Relaxed crystal structures

CsNb3O7 (Pnma), relaxed in r2SCAN:
{"group": "Pnma", "cell": {"a": 9.656, "b": 3.926, "c": 18.651}, "sites": [["Cs", "4c", 0.2024, 0.75, 0.2856], ["Nb", "4c", 0.7206, 0.25, 0.0165], ["Nb", "4c", 0.0466, 0.25, 0.0723], ["Nb", "4c", 0.3782, 0.25, 0.1223], ["O", "4c", 0.8573, 0.25, 0.0976], ["O", "4c", 0.1642, 0.25, 0.1492], ["O", "4c", 0.4332, 0.25, 0.212], ["O", "4c", 0.9413, 0.25, 0.9617], ["O", "4c", 0.2433, 0.25, 0.0093], ["O", "4c", 0.6453, 0.25, 0.9127], ["O", "4c", 0.5657, 0.25, 0.0734]]}

K3Nb6O16 (C2/m), relaxed in r2SCAN:
{"group": "C2/m", "cell": {"a": 21.593, "b": 3.808, "c": 9.362, "beta": 103.65}, "sites": [["K", "2a", 0, 0, 0], ["K", "4i", 0.9432, 0, 0.3493], ["Nb", "4i", 0.7548, 0, 0.7415], ["Nb", "4i", 0.3601, 0, 0.9989], ["Nb", "4i", 0.3703, 0, 0.6368], ["O", "4i", 0.2814, 0, 0.7643], ["O", "4i", 0.838, 0, 0.9513], ["O", "4i", 0.842, 0, 0.6483], ["O", "4i", 0.2994, 0, 0.1331], ["O", "4i", 0.3022, 0, 0.4355], ["O", "4i", 0.4308, 0, 0.1419], ["O", "4i", 0.4379, 0, 0.56], ["O", "4i", 0.4102, 0, 0.842]]}

K5Nb12O32 (P2/m), relaxed in r2SCAN:
{"group": "P2/m", "cell": {"a": 9.166, "b": 3.805, "c": 21.315, "beta": 96.25}, "sites": [["K", "1a", 0, 0, 0], ["K", "2m", 0.6352, 0, 0.0531], ["K", "2n", 0.2382, 0.5, 0.4825], ["Nb", "2m", 0.1822, 0, 0.2453], ["Nb", "2n", 0.9619, 0.5, 0.1391], ["Nb", "2n", 0.3325, 0.5, 0.1317], ["Nb", "2n", 0.6741, 0.5, 0.2579], ["Nb", "2m", 0.8986, 0, 0.3673], ["Nb", "2m", 0.523, 0, 0.3697], ["O", "2n", 0.1719, 0.5, 0.2173], ["O", "2m", 0.0021, 0, 0.1607], ["O", "2m", 0.3096, 0, 0.1578], ["O", "2n", 0.8171, 0.5, 0.2035], ["O", "2n", 0.5113, 0.5, 0.2006], ["O", "2n", 0.8353, 0.5, 0.0696], ["O", "2n", 0.431, 0.5, 0.0646], ["O", "2n", 0.1348, 0.5, 0.0898], ["O", "2m", 0.6852, 0, 0.2836], ["O", "2n", 0.8572, 0.5, 0.3419], ["O", "2n", 0.5483, 0.5, 0.3426], ["O", "2m", 0.0403, 0, 0.2981], ["O", "2m", 0.3497, 0, 0.2982], ["O", "2m", 0.0342, 0, 0.4313], ["O", "2m", 0.4169, 0, 0.4327], ["O", "2m", 0.7219, 0, 0.4132]]}

Rb5Nb12O32 (P2/m), relaxed in r2SCAN:
{"group": "P2/m", "cell": {"a": 9.374, "b": 3.813, "c": 21.586, "beta": 95.42}, "sites": [["Rb", "1a", 0, 0, 0], ["Rb", "2m", 0.6269, 0, 0.0651], ["Rb", "2n", 0.2216, 0.5, 0.4848], ["Nb", "2m", 0.1714, 0, 0.2471], ["Nb", "2n", 0.9566, 0.5, 0.1433], ["Nb", "2n", 0.3194, 0.5, 0.1342], ["Nb", "2n", 0.6588, 0.5, 0.2553], ["Nb", "2m", 0.8783, 0, 0.3627], ["Nb", "2m", 0.509, 0, 0.3662], ["O", "2n", 0.1618, 0.5, 0.2201], ["O", "2m", -0.0048, 0, 0.1653], ["O", "2m", 0.2989, 0, 0.161], ["O", "2n", 0.8031, 0.5, 0.2026], ["O", "2n", 0.5032, 0.5, 0.1978], ["O", "2n", 0.8391, 0.5, 0.074], ["O", "2n", 0.4102, 0.5, 0.066], ["O", "2n", 0.1273, 0.5, 0.095], ["O", "2m", 0.6696, 0, 0.28], ["O", "2n", 0.8386, 0.5, 0.3376], ["O", "2n", 0.5337, 0.5, 0.3384], ["O", "2m", 0.0305, 0, 0.2994], ["O", "2m", 0.335, 0, 0.2985], ["O", "2m", 0.0003, 0, 0.4289], ["O", "2m", 0.4079, 0, 0.4298], ["O", "2m", 0.7026, 0, 0.407]]}

Cs5Nb12O32 (P2/m), relaxed in r2SCAN:
{"group": "P2/m", "cell": {"a": 9.603, "b": 3.823, "c": 22.251, "beta": 96.7}, "sites": [["Cs", "1a", 0, 0, 0], ["Cs", "2m", 0.6124, 0, 0.0861], ["Cs", "2n", 0.2263, 0.5, 0.4856], ["Nb", "2m", 0.1624, 0, 0.2518], ["Nb", "2n", 0.9493, 0.5, 0.1495], ["Nb", "2n", 0.3042, 0.5, 0.1428], ["Nb", "2n", 0.6533, 0.5, 0.2552], ["Nb", "2m", 0.8719, 0, 0.3601], ["Nb", "2m", 0.5083, 0, 0.3623], ["O", "2n", 0.1522, 0.5, 0.2262], ["O", "2m", 0.9856, 0, 0.1725], ["O", "2m", 0.2862, 0, 0.1693], ["O", "2n", 0.7893, 0.5, 0.2027], ["O", "2n", 0.4962, 0.5, 0.1998], ["O", "2n", 0.8373, 0.5, 0.0806], ["O", "2n", 0.3827, 0.5, 0.0753], ["O", "2n", 0.1147, 0.5, 0.105], ["O", "2m", 0.6636, 0, 0.278], ["O", "2n", 0.8324, 0.5, 0.3345], ["O", "2n", 0.5312, 0.5, 0.3349], ["O", "2m", 0.0267, 0, 0.3026], ["O", "2m", 0.326, 0, 0.3013], ["O", "2m", 0.9879, 0, 0.4265], ["O", "2m", 0.4216, 0, 0.4267], ["O", "2m", 0.7003, 0, 0.4006]]}

In5Nb12O32 (P2/m), relaxed in r2SCAN:
{"group": "P2/m", "cell": {"a": 8.831, "b": 3.802, "c": 22.59, "beta": 92.95}, "sites": [["In", "1a", 0, 0, 0], ["In", "2m", 0.6479, 0, 0.0423], ["In", "2n", 0.2212, 0.5, 0.4777], ["Nb", "2m", 0.1905, 0, 0.2459], ["Nb", "2n", 0.9814, 0.5, 0.1441], ["Nb", "2n", 0.3657, 0.5, 0.1417], ["Nb", "2n", 0.6865, 0.5, 0.2633], ["Nb", "2m", 0.8973, 0, 0.3659], ["Nb", "2m", 0.512, 0, 0.3681], ["O", "2n", 0.1855, 0.5, 0.2187], ["O", "2m", 0.0191, 0, 0.165], ["O", "2m", 0.3356, 0, 0.1639], ["O", "2n", 0.8367, 0.5, 0.2102], ["O", "2n", 0.5211, 0.5, 0.2117], ["O", "2n", 0.8488, 0.5, 0.0809], ["O", "2n", 0.4979, 0.5, 0.0833], ["O", "2n", 0.1684, 0.5, 0.099], ["O", "2m", 0.692, 0, 0.2879], ["O", "2n", 0.8595, 0.5, 0.3418], ["O", "2n", 0.5415, 0.5, 0.3434], ["O", "2m", 0.0374, 0, 0.2957], ["O", "2m", 0.3531, 0, 0.2974], ["O", "2m", 0.0359, 0, 0.4247], ["O", "2m", 0.3889, 0, 0.427], ["O", "2m", 0.7108, 0, 0.4085]]}

Cs5Nb12O32 (C2/m), relaxed in r2SCAN:
{"group": "C2/m", "cell": {"a": 23.439, "b": 3.833, "c": 18.98, "beta": 99.71}, "sites": [["Cs", "2a", 0, 0, 0], ["Cs", "4i", 0.8964, 0, 0.1571], ["Cs", "4i", 0.974, 0, 0.6653], ["Nb", "4i", 0.7509, 0, 0.8697], ["Nb", "4i", 0.7555, 0, 0.3771], ["Nb", "4i", 0.3493, 0, 0.9824], ["Nb", "4i", 0.3551, 0, 0.4934], ["Nb", "4i", 0.3538, 0, 0.8012], ["Nb", "4i", 0.3586, 0, 0.3155], ["O", "4i", 0.2732, 0, 0.8785], ["O", "4i", 0.2795, 0, 0.3808], ["O", "4i", 0.3903, 0, 0.9015], ["O", "4i", 0.3964, 0, 0.4114], ["O", "4i", 0.8267, 0, 0.965], ["O", "4i", 0.8317, 0, 0.4704], ["O", "4i", 0.8277, 0, 0.8132], ["O", "4i", 0.8339, 0, 0.319], ["O", "4i", 0.2985, 0, 0.0637], ["O", "4i", 0.2934, 0, 0.5582], ["O", "4i", 0.2931, 0, 0.7085], ["O", "4i", 0.302, 0, 0.2127], ["O", "4i", 0.4144, 0, 0.0459], ["O", "4i", 0.4213, 0, 0.275], ["O", "4i", 0.4145, 0, 0.5617], ["O", "4i", 0.4157, 0, 0.7617]]}

Cs5Nb12O32 (Cm), relaxed in r2SCAN:
{"group": "Cm", "cell": {"a": 45.806, "b": 3.832, "c": 9.467, "beta": 97.6}, "sites": [["Cs", "2a", 0.4917, 0, 0], ["Cs", "2a", 0.0226, 0, 0.5755], ["Cs", "2a", 0.4414, 0, 0.3809], ["Cs", "2a", 0.7406, 0, 0.2171], ["Cs", "2a", 0.7534, 0, 0.7571], ["Nb", "2a", 0.1247, 0, 0.1416], ["Nb", "2a", 0.3702, 0, 0.8313], ["Nb", "2a", 0.574, 0, 0.924], ["Nb", "2a", 0.9198, 0, 0.049], ["Nb", "2a", 0.5728, 0, 0.2887], ["Nb", "2a", 0.9228, 0, 0.6922], ["Nb", "2a", 0.6278, 0, 0.6395], ["Nb", "2a", 0.8664, 0, 0.3379], ["Nb", "2a", 0.1789, 0, 0.8591], ["Nb", "2a", 0.316, 0, 0.1143], ["Nb", "2a", 0.1795, 0, 0.492], ["Nb", "2a", 0.315, 0, 0.4823], ["O", "2a", 0.6126, 0, 0.132], ["O", "2a", 0.883, 0, 0.8421], ["O", "2a", 0.0857, 0, 0.9623], ["O", "2a", 0.4091, 0, 0.012], ["O", "2a", 0.0851, 0, 0.2664], ["O", "2a", 0.4104, 0, 0.7085], ["O", "2a", 0.6026, 0, 0.7748], ["O", "2a", 0.8929, 0, 0.2043], ["O", "2a", 0.6021, 0, 0.4745], ["O", "2a", 0.8937, 0, 0.4992], ["O", "2a", 0.541, 0, 0.8035], ["O", "2a", 0.9535, 0, 0.166], ["O", "2a", 0.5402, 0, 0.3685], ["O", "2a", 0.9554, 0, 0.611], ["O", "2a", 0.5539, 0, 0.0929], ["O", "2a", 0.9421, 0, 0.8834], ["O", "2a", 0.1393, 0, 0.6487], ["O", "2a", 0.3561, 0, 0.3256], ["O", "2a", 0.6668, 0, 0.8189], ["O", "2a", 0.8283, 0, 0.1556], ["O", "2a", 0.6668, 0, 0.5155], ["O", "2a", 0.8281, 0, 0.4588], ["O", "2a", 0.1496, 0, 0.0067], ["O", "2a", 0.3454, 0, 0.966], ["O", "2a", 0.1491, 0, 0.3087], ["O", "2a", 0.3459, 0, 0.6643], ["O", "2a", 0.211, 0, 0.9815], ["O", "2a", 0.284, 0, -0.008], ["O", "2a", 0.2108, 0, 0.4057], ["O", "2a", 0.2838, 0, 0.5691], ["O", "2a", 0.1988, 0, 0.6879], ["O", "2a", 0.2962, 0, 0.2864]]}
